Relaxed crystal structures

CuAlN2 (I-42d), relaxed in r2SCAN+rVV10:
{"group": "I-42d", "cell": {"a": 4.358, "c": 8.948}, "sites": [["Cu", "4a", 0, 0, 0], ["Al", "4b", 0, 0, 0.5], ["N", "8d", 0.2614, 0.25, 0.125]]}

PtCu2Al2 (I-42d), relaxed in r2SCAN+rVV10:
{"group": "I-42d", "cell": {"a": 5.491, "c": 11}, "sites": [["Pt", "4a", 0, 0, 0], ["Al", "8d", 0.2701, 0.25, 0.125], ["Cu", "8d", 0.7031, 0.25, 0.125]]}
